Relaxed point defects in DyBO3 (P-1)

Each is one defect in a periodic cell, named by the atoms that it adds and removes. Nearby atoms may have rearranged, and its site needn't be the most stable one. Unless it was free, the lattice is the bulk crystal's, which may come from another functional.

One interstitial C atom (B20CDy20O60, charge -2), loosely relaxed in r2SCAN:
101
Lattice="8.088 -6.0208 -0.026 -6.0642 -6.967 5.9712 -8.3031 -5.1389 -5.9845" pbc="T T T"
O -7.012 -7.144 -5.346
O -0.746 -11.444 -5.005
Dy -4.837 -6.619 -4.924
O -3.244 -10.428 -4.776
Dy -1.149 -9.323 -4.452
B -7.935 -6.534 -4.415
B -4.424 -9.857 -4.331
B 1.55 -10.012 -4.235
C 0.401 -11.13 -3.854
O -2.732 -7.659 -3.879
O -8.776 -7.58 -3.835
O -5.012 -10.05 -3.135
O -3.412 -13.224 -2.888
O 1.807 -9.537 -2.901
O -5.417 -7.22 -2.87
O 0.58 -7.052 -2.88
O -7.743 -9.524 -2.156
O -1.645 -9.485 -2.155
O -3.581 -3.522 -2.075
Dy -7.393 -13.906 -1.669
B -4.037 -13.442 -1.712
Dy -3.262 -7.884 -1.651
Dy 2.828 -7.946 -1.716
Dy -9.348 -7.834 -1.656
B -6.024 -7.419 -1.682
B 0.044 -7.349 -1.689
B -8.357 -10.563 -1.454
B -2.238 -10.542 -1.45
O 2.592 -5.717 -1.453
B 1.857 -4.582 -1.49
O -7.655 -11.726 -1.394
O -1.566 -11.705 -1.392
Dy 0.497 -10.545 -1.404
O -3.542 -5.726 -1.368
B -4.23 -4.556 -1.386
O -5.21 -12.861 -1.268
O -7.171 -6.825 -1.208
O -1.142 -6.828 -1.198
O 5.05 -6.811 -1.238
Dy -5.653 -10.586 -1.102
Dy -1.547 -4.556 -1.114
Dy -11.793 -10.588 -1.008
O -3.399 -14.294 -0.807
O -9.504 -10.256 -0.767
O -3.398 -10.232 -0.766
O -5.377 -8.268 -0.774
O 0.714 -8.194 -0.802
O 0.696 -4.325 -0.802
O -1.251 -2.255 -0.809
O 2.747 -10.294 -0.658
O -7.042 -13.92 0.671
O -7.051 -9.888 0.735
O -0.873 -9.885 0.698
O -2.863 -7.877 0.748
O 3.275 -7.854 0.735
O -8.974 -7.81 0.692
O 3.233 -3.896 0.731
O -5.085 -15.914 0.792
O -2.853 -3.857 0.779
Dy -0.593 -7.567 1.049
Dy 5.583 -7.559 1.05
Dy -4.764 -13.656 1.067
O -11.3 -11.367 1.102
Dy -6.733 -7.532 1.072
O -2.802 -12.426 1.243
O -5.23 -11.314 1.175
O -1.048 -5.274 1.245
O -8.866 -12.438 1.304
O 0.933 -11.317 1.292
O 1.401 -6.38 1.319
B -8.181 -13.598 1.379
B -2.039 -13.543 1.354
B -4.025 -7.569 1.422
B 2.115 -7.532 1.393
O -4.718 -6.411 1.35
B -6.401 -10.743 1.634
B -0.267 -10.743 1.614
Dy -9.213 -10.29 1.604
Dy -3.016 -10.274 1.583
Dy 3.084 -10.249 1.606
Dy 1.075 -4.188 1.571
B -2.227 -4.71 1.697
O -2.6 -14.576 2.084
O -4.646 -8.621 2.096
O 1.484 -8.573 2.093
O -7.01 -10.974 2.813
O -0.974 -10.973 2.762
O -2.852 -4.931 2.866
O -7.364 -8.128 3.092
O -1.199 -8.116 3.106
O -3.614 -10.465 3.822
O 2.546 -10.386 3.851
Dy -5.197 -8.8 4.348
B -7.963 -8.351 4.276
B -1.855 -8.326 4.268
B 1.919 -11.467 4.474
O -5.457 -6.6 4.518
O -3.03 -7.746 4.682
Dy -1.513 -11.531 4.834
O 0.735 -11.174 5.113
O -1.229 -9.176 5.189

One interstitial C atom (B20CDy20O60, charge -4), loosely relaxed in r2SCAN:
101
Lattice="8.088 -6.0208 -0.026 -6.0642 -6.967 5.9712 -8.3031 -5.1389 -5.9845" pbc="T T T"
O -7.059 -7 -5.207
Dy -4.744 -6.761 -4.954
O -3.275 -10.414 -4.76
O -0.769 -11.469 -4.579
Dy -1.216 -9.23 -4.487
B -8.198 -6.629 -4.529
B -4.465 -9.866 -4.321
B 1.727 -9.837 -4.284
O -8.849 -7.667 -3.845
O -2.706 -7.498 -3.839
O -5.064 -10.048 -3.134
O 1.378 -10.035 -3
O -3.422 -13.181 -2.821
O 0.773 -7.396 -2.81
O -5.379 -7.179 -2.844
O -1.573 -9.505 -2.211
O -3.526 -3.574 -2.162
O -7.731 -9.425 -2.126
Dy -7.468 -13.88 -1.65
Dy 2.895 -7.99 -1.736
Dy -3.197 -7.842 -1.691
B -5.985 -7.406 -1.662
B -4.066 -13.424 -1.642
O -7.621 -11.668 -1.554
Dy -9.4 -7.852 -1.583
B 0.15 -7.507 -1.623
B -8.347 -10.523 -1.528
B -2.191 -10.531 -1.496
Dy -1.357 -4.572 -1.543
O -1.492 -11.689 -1.405
O 2.535 -5.797 -1.406
B -4.112 -4.568 -1.38
B 1.865 -4.617 -1.429
O -3.441 -5.727 -1.303
O -5.227 -12.814 -1.222
O -0.989 -6.888 -1.169
O 4.926 -6.895 -1.179
O -7.151 -6.829 -1.206
Dy 0.524 -10.603 -1.1
Dy -11.799 -10.59 -1.028
Dy -5.666 -10.53 -1.022
O -9.528 -10.254 -0.88
O -3.439 -14.32 -0.79
O -3.343 -10.224 -0.822
O -5.337 -8.258 -0.766
O -1.224 -2.084 -0.752
O 0.8 -8.321 -0.69
O 0.751 -4.313 -0.685
O -5.262 -4.231 -0.689
O -7.081 -14.137 0.499
O -0.946 -13.736 0.638
O -9.038 -12.581 0.651
O -7.106 -9.87 0.739
O -0.916 -9.884 0.704
O -2.836 -7.773 0.676
O 3.191 -3.918 0.727
O -5.077 -15.999 0.834
O 3.257 -7.878 0.774
O -2.843 -3.836 0.803
O -11.316 -11.401 1.146
O -5.08 -11.089 1.117
Dy -6.779 -7.652 1.144
Dy 5.509 -7.573 1.075
Dy -0.608 -7.524 1.08
Dy -5.149 -13.312 1.25
O 0.917 -11.28 1.178
O -4.789 -6.403 1.264
O 1.399 -6.392 1.325
B -2.108 -13.647 1.397
B -7.995 -13.268 1.413
O -2.908 -12.536 1.419
B 2.088 -7.556 1.411
B -3.981 -7.491 1.386
O -1.043 -5.297 1.411
Dy -9.073 -10.576 1.49
B -0.278 -10.745 1.602
Dy -3.053 -10.295 1.594
Dy 3.103 -10.263 1.624
Dy 1.051 -4.219 1.61
B -2.254 -4.717 1.696
B -6.408 -10.88 1.837
O -2.484 -14.765 2.106
O 1.454 -8.59 2.102
C -7.189 -12.202 2.221
O -4.461 -8.506 2.174
O -0.936 -11.01 2.747
O -2.989 -4.97 2.826
O -6.32 -10.122 3.043
O -1.251 -8.107 3.096
O -7.45 -7.743 3.204
O -3.572 -10.553 3.846
O 2.415 -10.423 3.841
B -1.896 -8.404 4.248
Dy -5.173 -8.818 4.314
B -7.976 -8.221 4.342
B 1.884 -11.536 4.493
O -5.394 -6.6 4.591
O -3.012 -7.789 4.744
Dy -1.542 -11.605 4.789
O -1.294 -9.378 5.037
O 0.694 -11.382 5.155

One interstitial C atom (B20CDy20O60, charge -3, atomic moments summing to 0.7 μB), loosely relaxed in r2SCAN:
101
Lattice="8.088 -6.0208 -0.026 -6.0642 -6.967 5.9712 -8.3031 -5.1389 -5.9845" pbc="T T T"
O -7.041 -6.984 -5.219
Dy -4.734 -6.735 -4.952
O -3.256 -10.413 -4.746
O -0.765 -11.47 -4.598
Dy -1.192 -9.234 -4.456
B -8.179 -6.625 -4.539
B -4.443 -9.865 -4.294
B 1.71 -9.823 -4.306
O -8.824 -7.666 -3.85
O -2.7 -7.533 -3.855
O -5.046 -10.063 -3.11
O 1.288 -9.978 -3.04
O -3.384 -13.226 -2.85
O 0.698 -7.25 -2.863
O -5.385 -7.19 -2.848
O -1.606 -9.505 -2.182
O -3.586 -3.51 -2.155
O -7.722 -9.438 -2.099
B -4.05 -13.438 -1.691
Dy 2.858 -7.941 -1.708
Dy -3.219 -7.819 -1.686
B -6.004 -7.412 -1.671
B 0.102 -7.427 -1.667
Dy -7.449 -13.891 -1.634
Dy -9.371 -7.853 -1.613
O -7.615 -11.682 -1.527
B -8.344 -10.541 -1.515
B -2.217 -10.536 -1.465
O -1.515 -11.697 -1.385
O 2.548 -5.769 -1.403
B 1.872 -4.59 -1.401
B -4.171 -4.533 -1.4
Dy -1.417 -4.494 -1.4
O -5.213 -12.838 -1.278
O -3.502 -5.692 -1.322
O 4.948 -6.864 -1.205
O -7.17 -6.825 -1.222
O -1.034 -6.825 -1.184
Dy -11.796 -10.632 -1.085
Dy 0.492 -10.583 -1.105
Dy -5.66 -10.566 -0.987
O -9.534 -10.268 -0.881
O -3.443 -14.308 -0.779
O -3.364 -10.233 -0.779
O -5.365 -8.266 -0.767
O 0.757 -8.27 -0.758
O -1.24 -2.119 -0.751
O 2.767 -10.225 -0.729
O 0.768 -4.312 -0.636
O -7.017 -14.082 0.552
O -9.001 -12.536 0.715
O -0.916 -9.876 0.721
O -9 -7.888 0.691
O -2.843 -7.777 0.681
O -5.06 -15.976 0.78
O -7.054 -9.936 0.84
O 3.258 -7.868 0.764
O 3.218 -3.906 0.758
O -2.838 -3.843 0.753
Dy -4.863 -13.541 1.072
Dy -6.746 -7.653 1.122
Dy 5.519 -7.554 1.066
Dy -0.613 -7.521 1.072
O -11.325 -11.387 1.155
O -5.099 -11.284 1.15
O 0.898 -11.305 1.175
O -2.77 -12.493 1.337
O -4.782 -6.401 1.275
O 1.398 -6.396 1.342
B -2.07 -13.655 1.375
B 2.09 -7.557 1.418
B -3.993 -7.504 1.378
O -1.04 -5.284 1.368
B -7.989 -13.324 1.454
Dy -9.141 -10.485 1.504
B -0.281 -10.744 1.617
Dy -3.068 -10.31 1.607
Dy 3.098 -10.264 1.606
Dy 1.085 -4.218 1.634
B -2.247 -4.709 1.668
B -6.402 -10.944 1.865
O -2.647 -14.714 2.059
O 1.459 -8.604 2.091
O -4.518 -8.538 2.125
C -7.381 -12.149 2.278
O -0.92 -10.993 2.776
O -2.973 -4.946 2.804
O -6.209 -10.287 3.12
O -1.237 -8.097 3.093
O -7.422 -7.868 3.171
O 2.452 -10.421 3.84
O -3.549 -10.524 3.885
B -1.879 -8.383 4.246
Dy -5.169 -8.825 4.314
B -7.977 -8.254 4.326
B 1.893 -11.52 4.494
O -5.421 -6.61 4.575
O -3.009 -7.774 4.725
Dy -1.528 -11.567 4.819
O -1.275 -9.334 5.064
O 0.714 -11.324 5.166

One interstitial C atom (B20CDy20O60, charge -1, atomic moments summing to 0.6 μB), loosely relaxed in r2SCAN:
101
Lattice="8.088 -6.0208 -0.026 -6.0642 -6.967 5.9712 -8.3031 -5.1389 -5.9845" pbc="T T T"
O -6.977 -7.203 -5.402
Dy -4.817 -6.644 -5.029
O -0.868 -11.231 -4.78
O -3.234 -10.405 -4.785
B -4.425 -9.867 -4.369
Dy -1.186 -9.151 -4.435
B 1.486 -10.033 -4.194
B -7.491 -6.8 -4.087
C -7.737 -5.256 -4.084
O -8.662 -7.609 -3.764
O -2.815 -7.567 -3.84
O -5.061 -10.081 -3.2
O -6.201 -7.324 -3.2
O -3.372 -13.246 -2.875
O 0.567 -7.057 -2.871
O 1.675 -9.585 -2.845
O -1.574 -9.496 -2.174
O -7.739 -9.543 -2.116
O -3.592 -3.512 -2.081
B -6.252 -7.454 -1.816
Dy -7.361 -13.906 -1.671
B -4.027 -13.449 -1.709
Dy 2.832 -7.944 -1.69
B 0.062 -7.341 -1.668
Dy -9.379 -7.873 -1.618
B -2.217 -10.546 -1.484
Dy -3.129 -7.888 -1.543
O -3.598 -5.754 -1.499
O 2.602 -5.725 -1.474
B 1.862 -4.592 -1.514
O -7.654 -11.739 -1.365
O -1.544 -11.703 -1.417
B -8.36 -10.579 -1.42
B -4.245 -4.562 -1.424
O -5.199 -12.857 -1.28
Dy -5.652 -10.588 -1.152
Dy 0.516 -10.53 -1.235
O -1.119 -6.809 -1.162
O 5.069 -6.798 -1.227
O -5.345 -8.189 -1.092
O -7.247 -6.825 -1.127
Dy -1.54 -4.535 -1.129
Dy -11.808 -10.592 -0.982
O -3.419 -14.305 -0.784
O -3.379 -10.204 -0.811
O 0.726 -8.183 -0.776
O 0.688 -4.346 -0.845
O -1.236 -2.242 -0.81
O -9.516 -10.267 -0.739
O 2.766 -10.304 -0.646
O -7.072 -13.873 0.716
O -0.878 -9.868 0.693
O -6.992 -9.83 0.706
O 3.323 -7.878 0.749
O -8.976 -7.838 0.73
O 3.254 -3.897 0.689
O -5.106 -15.907 0.84
O -2.846 -7.864 0.766
O -2.8 -3.866 0.778
Dy -4.763 -13.636 1.083
Dy -6.723 -7.513 1.081
Dy -0.554 -7.544 1.084
Dy 5.687 -7.528 1.078
O -2.792 -12.425 1.249
O -11.376 -11.411 1.156
O -5.217 -11.299 1.171
O 0.931 -11.284 1.228
O -8.907 -12.383 1.255
O -4.712 -6.405 1.334
O 1.435 -6.416 1.3
O -1.014 -5.29 1.268
B -2.047 -13.553 1.373
B -8.219 -13.521 1.395
B -4.015 -7.558 1.433
B 2.161 -7.559 1.395
B -6.387 -10.715 1.612
B -0.263 -10.728 1.609
Dy -9.185 -10.252 1.607
Dy -3.019 -10.281 1.584
Dy 3.149 -10.224 1.621
Dy 1.12 -4.264 1.564
B -2.191 -4.72 1.709
O -2.634 -14.584 2.092
O -4.646 -8.615 2.079
O 1.518 -8.59 2.104
O -7.046 -10.959 2.768
O -0.95 -10.967 2.756
O -2.829 -4.931 2.877
O -7.354 -8.105 3.09
O -1.179 -8.116 3.104
O -3.604 -10.469 3.807
O 2.576 -10.417 3.86
B -7.95 -8.332 4.278
B -1.832 -8.323 4.26
Dy -5.195 -8.808 4.371
B 1.925 -11.466 4.515
O -5.479 -6.614 4.61
O -3.003 -7.74 4.689
Dy -1.501 -11.542 4.825
O 0.743 -11.118 5.131
O -1.209 -9.177 5.178

One interstitial C atom (B20CDy20O60, charge +1, atomic moments summing to 0.6 μB), loosely relaxed in r2SCAN:
101
Lattice="8.088 -6.0208 -0.026 -6.0642 -6.967 5.9712 -8.3031 -5.1389 -5.9845" pbc="T T T"
O -7.045 -6.966 -5.296
Dy -4.806 -6.657 -4.931
O -3.209 -10.354 -4.784
O -0.781 -11.503 -4.669
B -8.168 -6.639 -4.577
B 1.689 -9.859 -4.357
Dy -1.09 -9.353 -4.383
B -4.395 -9.811 -4.328
B -2.257 -6.392 -4.013
O -8.762 -7.673 -3.848
O -2.809 -7.62 -3.757
O 1.016 -10.03 -3.201
O 0.106 -7.212 -3.235
O -4.986 -10.039 -3.139
O -3.389 -13.194 -2.951
O -5.537 -7.254 -2.921
O -7.696 -9.566 -2.122
O -1.684 -9.519 -2.114
O -3.616 -3.463 -2.104
B -3.97 -13.43 -1.78
B -0.109 -7.351 -1.831
Dy -7.368 -13.939 -1.656
B -6.074 -7.422 -1.706
Dy -9.272 -7.867 -1.636
Dy -3.32 -7.892 -1.569
Dy 2.98 -7.85 -1.554
O 2.532 -5.706 -1.514
B 1.876 -4.521 -1.484
O -7.633 -11.775 -1.364
B -8.323 -10.604 -1.418
B -2.266 -10.568 -1.395
O -3.585 -5.688 -1.401
B -4.258 -4.52 -1.449
O -1.558 -11.722 -1.349
O -5.095 -12.842 -1.245
O -7.206 -6.808 -1.207
O -1.158 -6.751 -1.234
O 5.037 -6.765 -1.247
Dy -11.714 -10.668 -1.123
Dy -5.652 -10.585 -1.122
Dy 0.455 -10.555 -1.146
O 0.745 -8.12 -1.105
Dy -1.567 -4.475 -1.034
O -3.301 -14.336 -0.923
O 2.686 -10.192 -0.78
O -5.413 -8.258 -0.79
O 0.724 -4.22 -0.795
O -9.46 -10.27 -0.725
O -3.408 -10.259 -0.666
O -1.24 -2.153 -0.748
O -6.764 -14.142 0.625
O -4.967 -15.981 0.67
O -0.805 -9.794 0.716
O -2.822 -7.791 0.722
O 3.265 -7.809 0.727
O 3.241 -3.863 0.73
Dy -4.474 -13.784 0.847
O -6.885 -9.98 0.772
O -8.932 -7.823 0.793
O -2.864 -3.81 0.779
Dy -6.662 -7.554 1.093
Dy -0.582 -7.484 1.067
Dy 5.538 -7.488 1.051
O -11.288 -11.36 1.234
O 0.955 -11.283 1.188
O -1.032 -5.225 1.237
O -2.729 -12.363 1.322
O 1.402 -6.355 1.302
O -4.709 -6.348 1.267
B -3.965 -7.467 1.423
B 2.111 -7.502 1.413
B -1.981 -13.492 1.452
O -9.029 -12.355 1.472
O -5.992 -12.216 1.465
B -0.196 -10.679 1.628
Dy -9.075 -10.185 1.65
Dy 3.105 -10.234 1.604
Dy 1.136 -4.175 1.615
Dy -2.919 -10.122 1.686
B -2.218 -4.672 1.678
C -6.78 -13.353 1.777
B -6.347 -10.808 1.817
O -2.635 -14.559 2.123
O 1.495 -8.549 2.094
O -4.529 -8.485 2.165
O -0.844 -10.891 2.795
O -2.853 -4.943 2.828
O -7.11 -10.762 2.964
O -1.255 -8.114 3.072
O -7.319 -8.026 3.135
O 2.55 -10.421 3.824
O -3.514 -10.419 3.879
Dy -5.188 -8.802 4.308
B -7.927 -8.27 4.307
B -1.826 -8.321 4.281
B 1.949 -11.489 4.504
O -5.422 -6.615 4.588
O -2.989 -7.753 4.749
Dy -1.479 -11.467 4.845
O 0.781 -11.2 5.177
O -1.159 -9.15 5.189

One interstitial C atom (B20CDy20O60, charge +3, atomic moments summing to 0.7 μB), loosely relaxed in r2SCAN:
101
Lattice="8.088 -6.0208 -0.026 -6.0642 -6.967 5.9712 -8.3031 -5.1389 -5.9845" pbc="T T T"
O -7.036 -7.159 -5.298
Dy -4.827 -6.707 -4.947
O -3.236 -10.494 -4.734
B -7.975 -6.599 -4.475
O 0.047 -11.225 -4.394
Dy -1.481 -9.166 -4.386
B -4.45 -9.912 -4.345
O -2.83 -7.528 -3.854
O -8.874 -7.394 -3.83
C 0.797 -8.92 -3.435
O -5.063 -10.072 -3.165
O 0.5 -7.569 -3.047
O -3.435 -13.304 -2.865
O -5.52 -7.207 -2.904
O 1.669 -9.571 -2.774
O -7.806 -9.482 -2.192
O -1.701 -9.457 -2.161
O -3.581 -3.534 -2.112
Dy -7.432 -13.856 -1.683
B -4.078 -13.504 -1.703
B 0.032 -7.477 -1.666
B -6.077 -7.406 -1.696
Dy 2.978 -7.942 -1.587
Dy -9.361 -7.809 -1.593
Dy -3.312 -7.846 -1.601
B -8.352 -10.534 -1.459
B -2.264 -10.527 -1.456
O 2.481 -5.791 -1.55
B 1.845 -4.598 -1.546
O -7.643 -11.686 -1.397
O -1.53 -11.662 -1.401
B -4.197 -4.567 -1.384
O -5.232 -12.887 -1.251
Dy -11.585 -10.652 -1.288
O -1.045 -6.756 -1.344
O 5.06 -6.794 -1.283
O -3.495 -5.717 -1.334
O -7.224 -6.81 -1.203
Dy -5.66 -10.556 -1.115
Dy -1.517 -4.503 -1.141
Dy 0.495 -10.59 -1.047
O -3.473 -14.37 -0.772
O -3.421 -10.254 -0.764
O -5.403 -8.229 -0.784
O 0.744 -8.191 -0.767
O 0.722 -4.237 -0.848
O 2.777 -10.29 -0.661
O -9.489 -10.235 -0.725
O -1.187 -2.112 -0.691
O -7.094 -13.829 0.735
O -7.034 -9.825 0.728
O -0.863 -9.841 0.707
O -2.852 -7.839 0.738
O 3.273 -7.845 0.743
O 3.252 -3.957 0.687
O -2.855 -3.824 0.708
B -13.115 -11.448 0.783
O -8.973 -7.849 0.821
O -11.752 -11.633 0.85
Dy -4.754 -13.471 0.958
O -5.272 -15.936 1.137
Dy 5.468 -7.606 1.078
Dy -6.703 -7.522 1.112
Dy -0.603 -7.511 1.064
O -0.99 -5.208 1.114
O -5.241 -11.3 1.183
O 0.938 -11.265 1.176
O -2.79 -12.427 1.26
O -8.97 -12.333 1.279
O 1.399 -6.403 1.333
B -2.079 -13.574 1.419
B -8.245 -13.462 1.392
B -4.01 -7.576 1.44
B 2.112 -7.549 1.432
O -4.709 -6.416 1.455
B -6.377 -10.656 1.632
B -0.236 -10.694 1.626
Dy -3.005 -10.255 1.553
Dy 3.106 -10.266 1.62
Dy -9.141 -10.193 1.617
B -2.166 -4.669 1.573
Dy 1.116 -4.244 1.579
O -2.709 -14.615 2.094
O -4.632 -8.662 2.059
O 1.526 -8.6 2.13
O -0.878 -10.934 2.783
O -6.97 -10.795 2.837
O -2.737 -4.924 2.754
O -1.132 -8.077 3.102
O -7.08 -7.831 3.3
O -3.553 -10.517 3.778
O 2.575 -10.586 3.862
B -1.866 -8.356 4.202
Dy -5.148 -8.903 4.298
B -7.836 -8.198 4.366
O -3.092 -7.813 4.502
B 1.948 -11.418 4.733
Dy -1.55 -11.534 4.753
O 0.721 -11.151 5.246
O -1.26 -9.182 5.156
O -5.322 -6.419 5.323

One interstitial S atom (B20Dy20O60S, charge -2), loosely relaxed in r2SCAN:
101
Lattice="8.088 -6.0208 -0.026 -6.0642 -6.967 5.9712 -8.3031 -5.1389 -5.9845" pbc="T T T"
O -7.042 -7.042 -5.252
Dy -4.809 -6.731 -4.954
O -0.758 -11.538 -4.656
O -3.232 -10.439 -4.63
B -8.183 -6.688 -4.563
B -4.454 -9.89 -4.366
B 1.679 -9.898 -4.293
Dy -1.05 -9.342 -4.322
O -8.826 -7.725 -3.889
O -2.719 -7.744 -3.887
O -5.204 -10.104 -3.243
O 1.079 -10.12 -3.111
O 0.226 -7.34 -3.073
O -3.392 -13.221 -2.877
O -5.359 -7.274 -2.893
O -7.827 -9.544 -2.156
O -1.592 -9.442 -2.083
O -3.589 -3.563 -2.029
B -4.091 -13.49 -1.757
B -0.063 -7.471 -1.775
Dy -7.45 -13.955 -1.718
Dy -3.281 -7.89 -1.655
B -6.02 -7.427 -1.724
O -1.542 -11.687 -1.574
B -2.258 -10.545 -1.55
Dy -9.452 -7.885 -1.645
B 1.896 -4.576 -1.484
O -7.683 -11.737 -1.381
B -8.41 -10.597 -1.447
O 2.552 -5.745 -1.397
O -5.255 -12.88 -1.348
Dy 2.912 -7.92 -1.337
O -7.154 -6.79 -1.318
O -3.587 -5.753 -1.286
B -4.244 -4.576 -1.338
Dy -5.719 -10.615 -1.168
O -1.147 -6.841 -1.162
O 5.063 -6.834 -1.155
Dy -11.813 -10.665 -1.076
Dy -1.555 -4.578 -1.067
Dy 0.415 -10.597 -1.026
O -3.53 -14.431 -0.91
O -3.461 -10.239 -0.947
O 0.702 -8.247 -0.878
O -5.426 -8.296 -0.795
O 0.734 -4.231 -0.815
O -1.228 -2.265 -0.776
O -9.551 -10.31 -0.73
O 2.702 -10.245 -0.667
O -0.873 -13.609 0.465
O -7.088 -14.008 0.585
O -3.016 -12.374 0.635
O -5.04 -16.05 0.736
O -7.09 -9.901 0.739
O -2.932 -7.954 0.707
O 3.257 -3.923 0.662
O -0.97 -9.95 0.849
O -2.93 -3.853 0.774
Dy -4.862 -13.644 0.93
O 3.286 -7.737 0.865
Dy -6.799 -7.558 1.039
O -5.296 -11.349 1.147
Dy -0.664 -7.64 1.068
Dy 5.547 -7.509 1.102
B -1.885 -12.963 1.246
O -11.315 -11.447 1.23
O 0.905 -11.359 1.209
O -1.109 -5.28 1.204
B -8.182 -13.701 1.346
O -8.88 -12.539 1.308
O 1.285 -6.421 1.296
Dy -3.122 -10.362 1.442
B -4.079 -7.638 1.399
O -4.754 -6.466 1.356
B 2.071 -7.512 1.46
B -6.436 -10.761 1.627
Dy -9.125 -10.433 1.626
Dy 1.088 -4.254 1.584
Dy 3.021 -10.344 1.68
B -2.284 -4.718 1.666
B -0.323 -10.884 1.849
S -2.729 -14.551 2.143
O -4.704 -8.686 2.072
O 1.488 -8.593 2.077
O -1.362 -11.991 2.205
O -7.038 -11.009 2.812
O -2.909 -4.965 2.835
O -0.197 -10.35 3.138
O -7.402 -8.169 3.102
O -1.306 -7.896 3.141
O -3.55 -10.527 3.739
O 2.501 -10.505 3.911
Dy -5.188 -8.856 4.3
B -7.962 -8.376 4.311
B -1.9 -8.282 4.278
B 1.884 -11.567 4.583
Dy -1.395 -11.508 4.607
O -5.49 -6.705 4.578
O -3.113 -7.804 4.738
O -1.263 -9.149 5.168
O 0.764 -11.344 5.333

One interstitial S atom (B20Dy20O60S), loosely relaxed in r2SCAN:
101
Lattice="8.088 -6.0208 -0.026 -6.0642 -6.967 5.9712 -8.3031 -5.1389 -5.9845" pbc="T T T"
O -7.006 -6.93 -5.222
Dy -4.698 -6.615 -4.88
O -3.227 -10.36 -4.815
O -0.78 -11.476 -4.649
B -8.161 -6.608 -4.548
B -4.4 -9.79 -4.379
Dy -1.091 -9.263 -4.411
B 1.723 -9.795 -4.339
O -8.792 -7.663 -3.87
O -2.653 -7.578 -3.813
O -5.008 -9.995 -3.198
O 1.182 -10.036 -3.137
S -0.384 -5.716 -3.106
O -3.395 -13.204 -2.891
O 0.176 -7.517 -2.925
O -5.393 -7.179 -2.862
O -1.581 -9.565 -2.182
O -7.731 -9.535 -2.179
O -3.558 -3.534 -2.151
B -4.022 -13.437 -1.725
B -5.995 -7.415 -1.681
Dy -7.413 -13.943 -1.647
Dy -9.353 -7.893 -1.637
Dy -3.223 -7.897 -1.612
Dy 2.948 -7.924 -1.587
B -0.065 -7.665 -1.565
B -8.348 -10.586 -1.489
B -2.215 -10.589 -1.482
B 1.848 -4.563 -1.48
O -7.645 -11.741 -1.435
O -1.519 -11.748 -1.375
O 2.509 -5.748 -1.446
B -4.172 -4.573 -1.434
O -5.19 -12.858 -1.271
O -3.457 -5.716 -1.334
Dy -5.653 -10.568 -1.213
Dy 0.49 -10.621 -1.151
O -7.181 -6.861 -1.227
O 5.01 -6.841 -1.222
Dy -11.775 -10.61 -1.106
O -1.137 -7.078 -0.953
Dy -1.493 -4.553 -1.017
O -3.396 -14.301 -0.82
O -9.504 -10.263 -0.813
O -3.376 -10.252 -0.834
O -5.346 -8.25 -0.772
O 0.837 -8.33 -0.793
O -1.239 -2.222 -0.785
O -5.319 -4.252 -0.745
O 0.746 -4.187 -0.726
O -7.041 -14.011 0.563
O -7.083 -9.761 0.62
O -5.01 -15.919 0.733
O -0.959 -13.874 0.733
O -0.909 -9.853 0.706
O 3.265 -7.832 0.743
O 3.244 -3.823 0.697
O -2.903 -7.894 0.822
O -2.866 -3.817 0.771
Dy -4.803 -13.59 0.945
O -5.184 -11.092 0.99
Dy -6.755 -7.501 1.086
Dy 5.537 -7.5 1.079
O -8.813 -12.378 1.223
O -11.261 -11.299 1.167
O 0.909 -11.266 1.171
Dy -0.596 -7.544 1.172
O -1.054 -5.24 1.228
O -2.845 -12.424 1.295
O 1.398 -6.366 1.337
B -2.121 -13.564 1.404
B 2.101 -7.522 1.412
O -4.754 -6.391 1.362
B -7.998 -13.473 1.501
B -6.33 -10.523 1.474
Dy -3.057 -10.231 1.549
B -4.064 -7.555 1.459
B -0.279 -10.709 1.608
Dy -9.175 -10.24 1.551
Dy 3.093 -10.238 1.597
Dy 1.137 -4.171 1.597
B -2.232 -4.674 1.678
O -2.74 -14.602 2.121
O -4.713 -8.588 2.143
O 1.48 -8.571 2.095
O -6.906 -10.759 2.708
O -0.909 -10.96 2.774
O -2.862 -4.913 2.84
O -7.4 -8.087 3.105
O -1.246 -8.118 3.148
O -3.598 -10.491 3.791
O 2.524 -10.438 3.82
B -1.87 -8.354 4.315
B -7.967 -8.34 4.291
Dy -5.165 -8.793 4.376
B 1.911 -11.505 4.486
O -5.448 -6.626 4.587
Dy -1.502 -11.524 4.819
O -3.026 -7.76 4.762
O 0.736 -11.238 5.137
O -1.23 -9.223 5.191
